Relaxed point defects in LuSc6Au7O14 (P63/m)

Each is one defect in a periodic cell, named by the atoms that it adds and removes. Nearby atoms may have rearranged, and its site needn't be the most stable one. Unless it was free, the lattice is the bulk crystal's, which may come from another functional.

One O vacancy (Au14Lu2O27Sc12, charge +2), loosely relaxed in r2SCAN:
55
Lattice="-4.322 -7.486 0 -8.6441 0 0 0 0 -12.1626" pbc="T T T"
Sc -7.431 -6.348 -12.11
Sc -4.847 -4.293 -12.114
Sc -5.531 -1.078 -11.989
Lu -0.053 -0.062 -11.88
O -9.341 -6.696 -11.183
O -3.549 -5.631 -11.16
O -6.736 -4.567 -11.206
O -4.213 -2.481 -11.186
O -2.08 -0.44 -11.162
O -7.35 -1.633 -11.138
Au -9.332 -6.706 -9.151
Au -6.656 -4.626 -9.168
Au -3.646 -5.609 -9.118
Au -4.28 -2.461 -9.138
Au -7.42 -1.541 -9.105
Au -1.999 -0.43 -9.125
Au -9.257 -3.861 -9.047
O -9.3 -6.729 -7.127
O -3.707 -5.616 -7.093
O -6.791 -4.632 -7.13
O -4.339 -2.479 -7.109
O -7.416 -1.464 -7.085
O -1.933 -0.369 -7.104
O -9.924 -3.52 -7.023
Sc -7.442 -6.402 -6.099
Sc -10.509 -5.298 -6.061
Sc -4.977 -4.242 -6.082
Sc -2.504 -2.145 -6.058
Sc -5.561 -1.051 -6.128
Lu -4.349 -7.459 -6.027
Sc -8.06 -3.208 -6.039
O -11.04 -7.099 -5.067
O -8.644 -4.995 -5.073
O -3.14 -3.915 -5.061
O -6.194 -2.817 -5.101
O -3.735 -0.689 -5.109
O -5.654 -5.975 -5.037
O -9.307 -1.831 -5.005
Au -6.094 -2.832 -3.077
Au -3.78 -0.637 -3.086
Au -11.124 -7.196 -3.038
Au -5.6 -6.033 -2.984
Au -8.644 -4.965 -3.032
Au -3.07 -3.922 -3.035
Au -9.29 -1.841 -2.965
O -11.168 -7.312 -0.991
O -8.667 -4.938 -0.958
O -3.013 -3.922 -0.978
O -5.973 -2.818 -1.038
O -3.835 -0.562 -1.046
O -5.564 -6.064 -0.92
O -9.295 -1.89 -0.889
Sc -10.546 -5.541 -0.327
Sc -7.789 -3.187 -0.309
Sc -2.633 -1.99 -0.34

One O vacancy (Au14Lu2O27Sc12, charge +1, atomic moments summing to 0.8 μB), relaxed in r2SCAN:
55
Lattice="-4.322 -7.486 0 -8.6441 0 0 0 0 -12.1626" pbc="T T T"
Sc -7.429 -6.376 -12.16
Sc -5.535 -1.073 -12.152
Lu -0.027 -0.029 -12.013
O -9.278 -6.779 -11.174
O -6.733 -4.641 -11.165
O -4.302 -2.483 -11.188
O -3.654 -5.628 -11.134
O -7.302 -1.503 -11.135
O -2.009 -0.378 -11.143
Au -9.694 -3.637 -9.682
Au -9.286 -6.697 -9.14
Au -3.669 -5.618 -9.095
Au -6.834 -4.618 -9.128
Au -4.282 -2.495 -9.143
Au -7.397 -1.492 -9.098
Au -1.936 -0.426 -9.111
O -9.267 -6.743 -7.114
O -3.694 -5.633 -7.072
O -6.815 -4.641 -7.099
O -9.864 -3.559 -7.083
O -4.316 -2.501 -7.111
O -7.392 -1.464 -7.075
O -1.89 -0.377 -7.09
Sc -7.434 -6.419 -6.073
Sc -10.472 -5.284 -6.109
Sc -4.961 -4.245 -6.075
Sc -8.067 -3.234 -6.093
Sc -2.449 -2.192 -6.119
Sc -5.535 -1.069 -6.099
Lu -12.958 -7.475 -5.979
O -10.997 -7.105 -5.064
O -5.635 -5.979 -5.05
O -8.634 -5.007 -5.053
O -3.118 -3.923 -5.062
O -6.176 -2.829 -5.091
O -3.697 -0.725 -5.11
O -9.294 -1.855 -5.006
Au -6.164 -2.845 -3.059
Au -3.71 -0.705 -3.083
Au -11.065 -7.121 -3.036
Au -5.599 -6.018 -3.014
Au -8.66 -4.966 -3.006
Au -3.067 -3.919 -3.02
Au -9.284 -1.875 -2.96
O -11.099 -7.146 -0.986
O -5.58 -6.039 -0.971
O -6.134 -2.855 -1.008
O -3.726 -0.667 -1.036
O -8.678 -4.933 -0.926
O -3.019 -3.922 -0.947
O -9.288 -1.916 -0.879
Sc -10.51 -5.431 -0.064
Sc -2.569 -2.061 -0.125
Sc -4.897 -4.278 -0.007
Sc -7.895 -3.216 -0.03

One Lu vacancy (Au14LuO28Sc12, charge -3), relaxed in r2SCAN:
55
Lattice="-4.322 -7.486 0 -8.6441 0 0 0 0 -12.1626" pbc="T T T"
Sc -4.922 -4.344 -12.153
Sc -2.42 -2.102 -12.15
Sc -5.612 -1.053 -12.149
O -4.317 -2.498 -11.188
O -9.275 -6.762 -11.146
O -3.611 -5.473 -11.09
O -6.788 -4.663 -11.145
O -9.852 -3.56 -11.144
O -7.242 -1.628 -11.087
O -2.089 -0.4 -11.092
Au -4.316 -2.495 -9.162
Au -9.27 -6.758 -9.128
Au -3.667 -5.604 -9.117
Au -6.789 -4.651 -9.129
Au -9.853 -3.567 -9.128
Au -7.335 -1.509 -9.114
Au -1.955 -0.373 -9.117
O -9.264 -6.761 -7.071
O -3.676 -5.636 -7.066
O -6.799 -4.642 -7.072
O -9.865 -3.57 -7.071
O -4.322 -2.496 -7.09
O -7.361 -1.483 -7.064
O -1.923 -0.368 -7.066
Sc -7.431 -6.415 -6.077
Sc -10.481 -5.331 -6.073
Sc -4.947 -4.259 -6.101
Sc -8.016 -3.232 -6.075
Sc -2.483 -2.158 -6.102
Sc -5.532 -1.074 -6.097
Lu -8.642 -0.001 -6.077
O -11.034 -7.12 -5.104
O -5.606 -6.001 -5.106
O -8.642 -4.994 -5.084
O -3.098 -3.919 -5.104
O -6.164 -2.847 -5.103
O -9.288 -1.858 -5.107
O -3.698 -0.728 -5.104
Au -11.001 -7.118 -3.055
Au -5.623 -5.98 -3.057
Au -9.29 -1.886 -3.056
Au -8.64 -4.996 -3.012
Au -3.104 -3.924 -3.047
Au -6.168 -2.839 -3.045
Au -3.686 -0.733 -3.046
O -10.87 -7.096 -1.081
O -5.714 -5.869 -1.085
O -9.345 -2.019 -1.083
O -8.639 -4.996 -0.987
O -3.105 -3.936 -1.03
O -6.168 -2.832 -1.028
O -3.68 -0.733 -1.027
Sc -7.346 -6.441 -0.024
Sc -10.537 -5.393 -0.025
Sc -8.036 -3.151 -0.023

One Sc vacancy (Au14Lu2O28Sc11, charge -3), relaxed in r2SCAN:
55
Lattice="-4.322 -7.486 0 -8.6441 0 0 0 0 -12.1626" pbc="T T T"
Sc -10.474 -5.367 -12.144
Sc -7.983 -3.208 -12.136
Sc -2.555 -2.124 -12.145
O -9.892 -3.546 -11.177
O -9.188 -6.521 -11.079
O -3.689 -5.664 -11.134
O -6.77 -4.647 -11.136
O -4.185 -2.669 -11.077
O -7.598 -1.552 -11.054
O -1.917 -0.352 -11.133
Au -9.881 -3.557 -9.153
Au -9.241 -6.693 -9.109
Au -3.694 -5.664 -9.121
Au -6.774 -4.646 -9.119
Au -4.29 -2.543 -9.104
Au -7.446 -1.489 -9.087
Au -1.905 -0.356 -9.118
O -9.255 -6.778 -7.064
O -3.694 -5.634 -7.067
O -6.783 -4.65 -7.063
O -9.866 -3.56 -7.09
O -4.328 -2.499 -7.054
O -1.915 -0.367 -7.065
O -7.351 -1.474 -7.047
Sc -7.432 -6.419 -6.071
Sc -10.477 -5.332 -6.116
Sc -4.948 -4.255 -6.062
Sc -8.011 -3.23 -6.097
Sc -2.484 -2.162 -6.1
Sc -5.527 -1.074 -6.085
Lu -8.64 0 -6.043
O -11.013 -7.11 -5.119
O -5.614 -6 -5.07
O -8.648 -4.987 -5.108
O -3.082 -3.93 -5.104
O -6.173 -2.838 -5.104
O -9.289 -1.875 -5.097
O -3.696 -0.729 -5.112
Au -11.089 -7.039 -3.083
Au -6.204 -2.907 -3.056
Au -3.623 -0.708 -3.066
Au -5.593 -6.022 -3.011
Au -8.661 -4.993 -3.049
Au -3.106 -3.902 -3.046
Au -9.271 -1.861 -3.048
O -11.174 -6.879 -1.122
O -6.278 -3.064 -1.083
O -3.455 -0.672 -1.094
O -5.599 -6.013 -0.992
O -8.662 -5.002 -1.029
O -3.111 -3.884 -1.029
O -9.269 -1.881 -1.036
Sc -7.48 -6.465 -0.021
Sc -4.97 -4.186 -0.017
Lu -8.567 -0.032 -0.043

One Sc vacancy (Au14Lu2O28Sc11, charge -2, atomic moments summing to 0.9 μB), relaxed in r2SCAN:
55
Lattice="-4.322 -7.486 0 -8.6441 0 0 0 0 -12.1626" pbc="T T T"
Sc -10.473 -5.364 -12.142
Sc -7.987 -3.21 -12.137
Sc -2.551 -2.123 -12.148
O -9.891 -3.548 -11.173
O -9.187 -6.525 -11.076
O -3.684 -5.667 -11.127
O -6.77 -4.647 -11.134
O -4.176 -2.682 -11.072
O -1.919 -0.353 -11.129
O -7.598 -1.554 -11.047
Au -9.882 -3.564 -9.154
Au -9.23 -6.682 -9.111
Au -3.689 -5.655 -9.121
Au -6.776 -4.641 -9.121
Au -4.282 -2.555 -9.107
Au -7.471 -1.492 -9.087
Au -1.915 -0.358 -9.119
O -9.255 -6.778 -7.069
O -3.691 -5.637 -7.073
O -6.782 -4.649 -7.069
O -9.866 -3.562 -7.094
O -4.328 -2.5 -7.06
O -7.354 -1.472 -7.051
O -1.912 -0.366 -7.07
Sc -7.429 -6.418 -6.074
Sc -10.475 -5.332 -6.113
Sc -4.949 -4.256 -6.066
Sc -8.011 -3.231 -6.097
Sc -2.481 -2.162 -6.104
Sc -5.527 -1.074 -6.086
Lu -8.64 -0.001 -6.036
O -11.01 -7.109 -5.111
O -5.613 -5.998 -5.065
O -8.647 -4.989 -5.105
O -3.085 -3.929 -5.098
O -6.173 -2.838 -5.1
O -9.289 -1.877 -5.092
O -3.692 -0.73 -5.11
Au -11.088 -7.02 -3.079
Au -6.218 -2.92 -3.055
Au -3.593 -0.712 -3.068
Au -5.596 -6.013 -3.009
Au -8.66 -4.999 -3.048
Au -3.112 -3.905 -3.045
Au -9.267 -1.861 -3.045
O -11.187 -6.867 -1.126
O -6.281 -3.056 -1.087
O -3.454 -0.672 -1.101
O -5.599 -6.01 -0.996
O -8.664 -5.002 -1.032
O -3.117 -3.88 -1.035
O -9.27 -1.878 -1.038
Sc -7.477 -6.463 -0.023
Sc -4.974 -4.189 -0.02
Lu -8.57 -0.033 -0.034

One Au vacancy (Au13Lu2O28Sc12, charge -1), loosely relaxed in r2SCAN:
55
Lattice="-4.322 -7.486 0 -8.6441 0 0 0 0 -12.1626" pbc="T T T"
Sc -7.42 -6.41 -12.161
Sc -10.481 -5.343 -12.16
Sc -8.027 -3.226 -12.159
Sc -4.932 -4.211 -12.11
Sc -2.53 -2.168 -12.112
Sc -5.5 -1.112 -12.106
O -9.259 -6.768 -11.152
O -3.679 -5.648 -11.153
O -6.8 -4.636 -11.155
O -9.874 -3.572 -11.153
O -4.321 -2.496 -11.219
O -7.376 -1.473 -11.152
O -1.91 -0.361 -11.157
Au -9.274 -6.769 -9.121
Au -3.672 -5.658 -9.121
Au -6.806 -4.636 -9.121
Au -9.871 -3.589 -9.122
Au -7.387 -1.446 -9.121
Au -1.894 -0.346 -9.121
O -9.263 -6.766 -7.09
O -3.681 -5.648 -7.089
O -6.802 -4.636 -7.087
O -9.876 -3.572 -7.09
O -7.377 -1.471 -7.09
O -1.911 -0.359 -7.086
O -4.323 -2.495 -7.03
Sc -7.422 -6.409 -6.082
Sc -10.483 -5.341 -6.082
Sc -4.931 -4.207 -6.135
Sc -8.028 -3.224 -6.085
Sc -2.536 -2.167 -6.136
Sc -5.5 -1.114 -6.137
Lu 0 -0.001 -6.019
O -11.014 -7.123 -5.075
O -5.614 -5.978 -5.075
O -8.646 -4.992 -5.086
O -3.08 -3.951 -5.079
O -6.207 -2.844 -5.08
O -9.305 -1.874 -5.076
O -3.686 -0.692 -5.08
Au -11.035 -7.124 -3.04
Au -5.602 -5.998 -3.041
Au -8.648 -4.997 -3.04
Au -3.083 -3.942 -3.039
Au -6.204 -2.847 -3.04
Au -9.291 -1.854 -3.041
Au -3.691 -0.697 -3.04
O -11.015 -7.122 -1.006
O -5.613 -5.982 -1.007
O -8.645 -4.994 -0.994
O -3.079 -3.953 -1
O -6.206 -2.845 -0.999
O -9.302 -1.874 -1.006
O -3.685 -0.692 -1
Lu -8.642 -0.001 -0.059

One interstitial O atom (Au14Lu2O29Sc12, charge -2), loosely relaxed in r2SCAN:
57
Lattice="-4.322 -7.486 0 -8.6441 0 0 0 0 -12.1626" pbc="T T T"
Lu -12.866 -7.459 -11.826
Sc -10.529 -5.48 -11.818
Sc -5.641 -0.943 -11.83
O -6.79 -4.656 -11.32
O -9.897 -3.58 -11.157
O -4.345 -2.452 -11.156
O -8.825 -6.688 -11.116
O -3.943 -5.308 -11.089
O -7.493 -1.862 -11.083
O -1.927 -0.39 -11.143
O -11.07 -7.11 -10.672
Au -6.786 -4.644 -9.257
Au -9.019 -6.738 -9.089
Au -3.845 -5.483 -9.067
Au -9.904 -3.573 -9.129
Au -4.345 -2.451 -9.127
Au -7.453 -1.667 -9.062
Au -1.879 -0.384 -9.114
O -6.79 -4.635 -7.152
O -9.285 -6.772 -7.059
O -9.893 -3.566 -7.075
O -4.316 -2.468 -7.071
O -1.869 -0.389 -7.055
O -3.679 -5.677 -7.034
O -7.371 -1.437 -7.03
Sc -7.429 -6.409 -6.166
Sc -4.951 -4.259 -6.155
Sc -10.481 -5.328 -6.057
Sc -8.009 -3.232 -6.146
Sc -2.479 -2.159 -6.058
Sc -5.529 -1.068 -6.05
Lu -8.639 -0.001 -5.932
O -5.653 -5.961 -5.095
O -8.617 -4.985 -5.121
O -3.112 -3.927 -5.087
O -6.171 -2.866 -5.112
O -9.283 -1.908 -5.052
O -3.68 -0.701 -5.091
O -10.999 -7.104 -5.032
Au -5.538 -6.041 -3.061
Au -8.682 -5.018 -3.071
Au -6.192 -2.793 -3.064
Au -11.036 -7.111 -2.978
Au -3.08 -3.926 -3.03
Au -9.287 -1.816 -3.006
Au -3.717 -0.74 -3.037
O -8.738 -5.082 -1.052
O -11.059 -7.114 -0.976
O -5.44 -6.064 -1.049
O -3.054 -3.924 -1.008
O -6.232 -2.718 -1.048
O -9.303 -1.762 -0.987
O -3.738 -0.773 -1.017
Sc -7.349 -6.438 -0.235
Sc -4.982 -4.172 -0.188
Sc -8.079 -3.29 -0.179
Sc -2.5 -2.16 -0.008

One interstitial O atom (Au14Lu2O29Sc12, charge -1, atomic moments summing to 1 μB), loosely relaxed in r2SCAN:
57
Lattice="-4.322 -7.486 0 -8.6441 0 0 0 0 -12.1626" pbc="T T T"
Lu -12.863 -7.461 -11.814
Sc -10.511 -5.457 -11.837
Sc -5.619 -0.953 -11.845
O -6.784 -4.659 -11.301
O -9.883 -3.574 -11.152
O -8.816 -6.691 -11.138
O -3.924 -5.32 -11.091
O -4.335 -2.459 -11.147
O -7.475 -1.849 -11.085
O -1.926 -0.386 -11.139
O -11.035 -7.094 -10.595
Au -6.795 -4.66 -9.243
Au -9.008 -6.719 -9.142
Au -3.87 -5.458 -9.083
Au -9.899 -3.578 -9.126
Au -4.351 -2.454 -9.122
Au -7.452 -1.705 -9.077
Au -1.897 -0.374 -9.113
O -6.801 -4.642 -7.154
O -9.286 -6.77 -7.105
O -3.7 -5.662 -7.058
O -9.9 -3.565 -7.08
O -4.328 -2.474 -7.076
O -7.382 -1.454 -7.054
O -1.892 -0.387 -7.064
Sc -7.439 -6.413 -6.138
Sc -10.493 -5.33 -6.069
Sc -4.962 -4.259 -6.121
Sc -8.022 -3.234 -6.118
Sc -2.489 -2.16 -6.051
Sc -5.54 -1.068 -6.06
Lu -0.004 -0.003 -5.96
O -5.653 -5.97 -5.089
O -8.638 -4.995 -5.121
O -3.118 -3.932 -5.083
O -6.185 -2.855 -5.107
O -9.292 -1.898 -5.053
O -3.7 -0.703 -5.092
O -11.013 -7.104 -5.037
Au -5.523 -6.048 -3.055
Au -8.687 -5.022 -3.07
Au -6.19 -2.785 -3.059
Au -11.038 -7.112 -2.967
Au -3.068 -3.939 -3.025
Au -9.285 -1.808 -3.005
Au -3.723 -0.748 -3.037
O -5.424 -6.065 -1.041
O -8.732 -5.077 -1.047
O -3.041 -3.933 -0.999
O -6.217 -2.713 -1.04
O -9.291 -1.75 -0.98
O -3.743 -0.775 -1.013
O -11.054 -7.11 -0.946
Sc -7.33 -6.437 -0.259
Sc -4.972 -4.173 -0.189
Sc -8.07 -3.283 -0.188
Sc -2.488 -2.156 -0.018

One interstitial Lu atom (Au14Lu3O28Sc12, charge +3), loosely relaxed in r2SCAN:
57
Lattice="-4.322 -7.486 0 -8.6441 0 0 0 0 -12.1626" pbc="T T T"
Sc -7.297 -6.539 -12.124
Sc -7.888 -3.354 -12.13
Sc -2.324 -2.257 -12.118
Sc -5.396 -1.185 -12.134
O -3.647 -5.608 -11.37
O -9.166 -6.84 -11.131
O -6.495 -4.755 -11.065
O -9.773 -3.707 -11.123
O -4.212 -2.749 -11.093
O -7.225 -1.623 -11.115
O -1.737 -0.451 -11.113
Lu -4.535 -4.618 -9.756
Au -9.205 -6.699 -9.108
Au -7.182 -4.619 -9.067
Au -9.928 -3.492 -9.11
Au -4.259 -2.027 -9.071
Au -7.275 -1.78 -9.099
Au -1.868 -0.283 -9.094
Au -11.921 -6.836 -8.705
O -3.932 -5.238 -7.498
O -9.365 -6.635 -7.085
O -7.051 -4.5 -7.053
O -10.01 -3.354 -7.09
O -4.471 -2.225 -7.057
O -7.448 -1.494 -7.077
O -2.123 -0.217 -7.087
Sc -10.64 -5.152 -6.196
Lu -4.486 -7.366 -6.149
Sc -5.126 -4.069 -6.136
Sc -7.591 -6.272 -5.969
Sc -2.637 -1.99 -6.01
Sc -8.198 -3.096 -5.931
Sc -5.681 -0.9 -5.948
O -5.687 -5.829 -5.151
O -3.273 -3.828 -5.173
O -11.245 -6.892 -5.142
O -8.88 -4.874 -5.051
O -6.297 -2.721 -5.06
O -9.427 -1.644 -5.044
O -3.835 -0.57 -4.991
Au -3.057 -3.874 -3.151
Au -11.082 -7.073 -3.083
Au -5.617 -6.034 -3.135
Au -8.67 -4.985 -3.016
Au -6.204 -2.805 -3.046
Au -9.278 -1.816 -3.013
Au -3.705 -0.703 -2.961
O -5.558 -6.198 -1.115
O -2.862 -3.94 -1.131
O -10.865 -7.25 -1.038
O -8.46 -5.096 -0.968
O -6.112 -2.882 -1.021
O -9.152 -2.007 -0.979
O -3.57 -0.848 -0.915
Sc -4.785 -4.377 -0.63
Sc -10.344 -5.435 -0.098
Lu -8.494 -0.117 -0.083

One interstitial Lu atom (Au14Lu3O28Sc12, charge +2, atomic moments summing to 0.8 μB), loosely relaxed in r2SCAN:
57
Lattice="-4.322 -7.486 0 -8.6441 0 0 0 0 -12.1626" pbc="T T T"
Sc -7.373 -6.492 -12.12
Sc -2.349 -2.174 -12.128
Sc -5.436 -1.154 -12.149
Lu -8.517 -0.041 -11.941
O -3.791 -5.36 -11.662
O -9.249 -6.797 -11.152
O -9.804 -3.641 -11.145
O -7.198 -1.663 -11.104
O -1.864 -0.396 -11.09
O -6.719 -4.74 -11.035
O -4.178 -2.5 -11.031
Lu -4.747 -4.409 -10.097
Au -9.338 -6.71 -9.116
Au -9.955 -3.534 -9.117
Au -7.229 -1.761 -9.07
Au -1.901 -0.278 -9.071
Au -12.176 -6.622 -9.027
Au -7.236 -4.682 -8.993
Au -4.196 -2.032 -8.974
O -9.373 -6.706 -7.082
O -3.82 -5.453 -7.102
O -9.949 -3.428 -7.087
O -7.406 -1.473 -7.056
O -2.045 -0.268 -7.062
O -6.952 -4.555 -6.996
O -4.415 -2.338 -6.988
Sc -10.606 -5.231 -6.165
Lu -4.401 -7.381 -6.136
Sc -5.043 -4.167 -6.055
Sc -7.554 -6.327 -6.015
Sc -8.135 -3.141 -5.959
Sc -2.56 -2.039 -6.03
Sc -5.636 -0.973 -5.948
O -11.159 -6.991 -5.055
O -5.703 -5.932 -5.096
O -8.803 -4.923 -5.057
O -3.169 -3.828 -5.142
O -6.268 -2.762 -5.025
O -9.363 -1.718 -5.016
O -3.78 -0.618 -5.01
Au -2.863 -3.78 -3.181
Au -5.711 -6.23 -3.115
Au -11.094 -7.101 -3.011
Au -8.653 -4.993 -3.031
Au -6.215 -2.78 -3.019
Au -9.213 -1.776 -2.972
Au -3.73 -0.702 -2.983
Sc -4.704 -4.483 -1.189
O -2.761 -3.812 -1.184
O -5.623 -6.303 -1.098
O -10.976 -7.214 -0.967
O -8.522 -5.051 -0.991
O -6.04 -2.958 -0.995
O -9.126 -1.846 -0.92
O -3.627 -0.791 -0.946
Sc -10.381 -5.367 -0.103
Sc -7.919 -3.303 0

One interstitial Sc atom (Au14Lu2O28Sc13, charge +3), loosely relaxed in r2SCAN:
57
Lattice="-4.322 -7.486 0 -8.6441 0 0 0 0 -12.1626" pbc="T T T"
Sc -10.506 -5.342 -12.065
Sc -4.936 -4.246 -12.127
Sc -8.022 -3.216 -12.123
Sc -2.463 -2.211 -12.107
Sc -5.54 -1.108 -12.108
O -9.25 -6.787 -11.07
O -3.725 -5.666 -11.133
O -6.774 -4.594 -11.054
O -9.849 -3.594 -11.107
O -4.307 -2.504 -11.125
O -7.372 -1.466 -11.135
O -1.832 -0.459 -11.058
Sc -7.353 -6.439 -10.46
Au -3.725 -5.641 -9.096
Au -9.86 -3.605 -9.074
Au -4.297 -2.479 -9.083
Au -7.382 -1.437 -9.098
Au -9.549 -6.794 -9.006
Au -6.715 -4.332 -8.995
Au -1.669 -0.658 -8.993
O -3.683 -5.602 -7.071
O -9.87 -3.542 -7.054
O -4.324 -2.475 -7.054
O -7.355 -1.463 -7.071
O -9.298 -6.755 -7.015
O -6.79 -4.602 -7.012
O -1.921 -0.369 -7.024
Sc -10.504 -5.305 -6.051
Sc -2.479 -2.155 -6.056
Lu -12.952 -7.465 -6.038
Sc -7.436 -6.395 -6.048
Sc -4.94 -4.222 -6.049
Sc -8.021 -3.192 -6.034
Sc -5.546 -1.065 -6.031
O -5.597 -5.974 -5.067
O -8.656 -4.963 -5.08
O -3.698 -0.722 -5.075
O -11.039 -7.092 -5.017
O -3.1 -3.909 -5.023
O -6.18 -2.819 -5.026
O -9.286 -1.836 -5.028
Au -5.344 -5.971 -3.081
Au -8.854 -4.733 -3.097
Au -3.767 -1.05 -3.095
Au -11.025 -7.114 -2.995
Au -3.1 -3.945 -2.993
Au -6.205 -2.854 -2.996
Au -9.287 -1.805 -3.011
Sc -7.522 -6.429 -1.591
O -10.969 -7.113 -0.961
O -5.631 -5.992 -1.026
O -8.725 -4.923 -1.033
O -6.183 -2.86 -0.953
O -9.303 -1.886 -0.984
O -3.701 -0.822 -1.029
O -3.091 -3.96 -0.949
Lu -8.625 -0.013 -0.075

One interstitial Sc atom (Au14Lu2O28Sc13, charge +2, atomic moments summing to 0.8 μB), loosely relaxed in r2SCAN:
57
Lattice="-4.322 -7.486 0 -8.6441 0 0 0 0 -12.1626" pbc="T T T"
Sc -10.509 -5.336 -12.073
Sc -4.929 -4.235 -12.121
Sc -8.025 -3.211 -12.121
Sc -2.461 -2.206 -12.113
Sc -5.542 -1.106 -12.114
O -3.724 -5.655 -11.127
O -6.757 -4.547 -11.052
O -9.85 -3.593 -11.104
O -4.303 -2.49 -11.118
O -7.37 -1.466 -11.137
O -1.805 -0.486 -11.058
O -9.35 -6.803 -11.041
Sc -7.391 -6.439 -10.657
Au -3.722 -5.637 -9.092
Au -9.861 -3.599 -9.07
Au -4.299 -2.478 -9.077
Au -7.38 -1.444 -9.1
Au -9.536 -6.797 -8.987
Au -6.717 -4.373 -8.997
Au -1.695 -0.622 -9.001
O -3.678 -5.601 -7.067
O -7.348 -1.478 -7.073
O -9.301 -6.76 -6.992
O -6.791 -4.61 -7.003
O -9.875 -3.547 -7.047
O -4.327 -2.482 -7.048
O -1.93 -0.377 -7.017
Lu -12.951 -7.475 -6.07
Sc -7.437 -6.404 -6.047
Sc -10.502 -5.312 -6.038
Sc -4.945 -4.232 -6.047
Sc -8.022 -3.203 -6.035
Sc -2.483 -2.157 -6.049
Sc -5.546 -1.07 -6.025
O -5.591 -5.99 -5.089
O -8.656 -4.967 -5.084
O -3.703 -0.727 -5.079
O -11.053 -7.103 -5.022
O -3.103 -3.913 -5.023
O -6.181 -2.828 -5.026
O -9.282 -1.837 -5.035
Au -5.341 -5.973 -3.099
Au -8.843 -4.757 -3.089
Au -3.767 -1.007 -3.088
Au -11.032 -7.117 -3
Au -3.097 -3.934 -2.992
Au -6.202 -2.852 -2.997
Au -9.283 -1.803 -3.015
Sc -7.479 -6.423 -1.42
O -5.538 -5.962 -1.053
O -10.971 -7.111 -0.969
O -8.744 -4.896 -1.031
O -6.187 -2.86 -0.957
O -9.3 -1.872 -0.987
O -3.713 -0.855 -1.031
O -3.09 -3.95 -0.95
Lu -8.619 -0.004 -0.062

One interstitial Au atom (Au15Lu2O28Sc12, charge +1), relaxed in r2SCAN:
57
Lattice="-4.322 -7.486 0 -8.6441 0 0 0 0 -12.1626" pbc="T T T"
Lu -4.325 -7.476 -12.088
O -9.304 -6.754 -11.185
O -3.647 -5.512 -11.171
O -6.782 -4.675 -11.184
O -9.851 -3.526 -11.185
O -4.314 -2.485 -11.184
O -7.283 -1.568 -11.181
O -2.044 -0.371 -11.174
Au -8.572 -0.1 -9.152
Au -9.372 -6.739 -9.142
Au -3.519 -5.18 -9.145
Au -6.771 -4.782 -9.142
Au -9.811 -3.485 -9.142
Au -4.269 -2.476 -9.142
Au -6.999 -2.023 -9.144
Au -2.432 -0.352 -9.146
O -9.304 -6.761 -7.099
O -3.643 -5.512 -7.121
O -6.783 -4.681 -7.101
O -9.849 -3.533 -7.1
O -4.314 -2.489 -7.101
O -7.276 -1.582 -7.107
O -2.052 -0.381 -7.118
Lu -4.324 -7.485 -6.229
Sc -7.444 -6.416 -6.054
Sc -10.481 -5.317 -6.068
Sc -4.951 -4.255 -6.052
Sc -8.012 -3.236 -6.059
Sc -2.482 -2.158 -6.056
Sc -5.534 -1.068 -6.047
O -11.097 -7.114 -5.118
O -5.575 -6.05 -5.116
O -8.648 -4.989 -5.092
O -3.09 -3.913 -5.086
O -6.162 -2.859 -5.084
O -9.259 -1.803 -5.116
O -3.709 -0.723 -5.083
Au -11.117 -7.113 -3.066
Au -5.565 -6.059 -3.067
Au -8.648 -4.984 -3.062
Au -3.082 -3.906 -3.062
Au -6.159 -2.864 -3.06
Au -9.252 -1.787 -3.065
Au -3.718 -0.715 -3.061
O -11.089 -7.106 -1.013
O -5.582 -6.037 -1.017
O -8.65 -4.981 -1.031
O -3.091 -3.905 -1.036
O -6.165 -2.848 -1.036
O -9.263 -1.805 -1.013
O -3.712 -0.716 -1.038
Sc -7.447 -6.408 -0.069
Sc -10.481 -5.309 -0.056
Sc -4.952 -4.248 -0.073
Sc -8.014 -3.231 -0.06
Sc -2.483 -2.151 -0.065
Sc -5.534 -1.061 -0.07

O in place of one Lu atom (Au14LuO29Sc12, charge -1, atomic moments summing to 1.9 μB), loosely relaxed in r2SCAN:
56
Lattice="-4.322 -7.486 0 -8.6441 0 0 0 0 -12.1626" pbc="T T T"
Sc -10.595 -5.382 -12.085
Sc -2.456 -2.11 -12.129
Sc -5.658 -1.052 -12.054
O -9.268 -6.75 -11.129
O -6.812 -4.698 -11.116
O -9.89 -3.582 -11.112
O -4.364 -2.462 -11.148
O -2.091 -0.401 -11.088
O -3.702 -5.319 -10.996
O -7.255 -1.791 -10.993
Au -9.302 -6.757 -9.117
Au -3.742 -5.436 -9.064
Au -6.808 -4.684 -9.104
Au -9.886 -3.558 -9.097
Au -4.353 -2.481 -9.129
Au -7.308 -1.717 -9.064
Au -2.048 -0.371 -9.125
O -9.28 -6.759 -7.071
O -4.344 -2.525 -7.068
O -7.38 -1.552 -7.055
O -2.024 -0.391 -7.085
O -3.725 -5.584 -7.049
O -6.818 -4.65 -7.043
O -9.884 -3.551 -7.046
Lu -0.057 -0.016 -6.242
Sc -10.514 -5.323 -6.101
Sc -5.553 -1.086 -6.126
Sc -7.466 -6.421 -6.045
Sc -4.979 -4.267 -6.003
Sc -8.049 -3.239 -6.007
Sc -2.517 -2.164 -6.044
O -11.125 -7.141 -5.219
O -5.614 -6.061 -5.097
O -8.685 -5.003 -5.052
O -3.111 -3.932 -5.059
O -6.194 -2.833 -5.055
O -9.309 -1.809 -5.086
O -3.741 -0.736 -5.073
Au -10.859 -7.127 -3.249
Au -5.683 -5.933 -3.062
Au -8.654 -4.954 -2.991
Au -3.127 -3.946 -3.01
Au -6.214 -2.806 -3.015
Au -9.341 -1.917 -3.043
Au -3.66 -0.76 -3.023
O -10.433 -7.017 -1.34
O -5.777 -5.814 -1.108
O -9.394 -2.047 -1.084
O -8.674 -4.987 -0.976
O -3.134 -3.962 -1.002
O -6.217 -2.779 -1.014
O -3.682 -0.764 -1.014
O -11.591 -7.21 -0.436
Sc -7.377 -6.455 -0.023
Sc -4.982 -4.298 -0.005
Sc -8.084 -3.191 -0.031
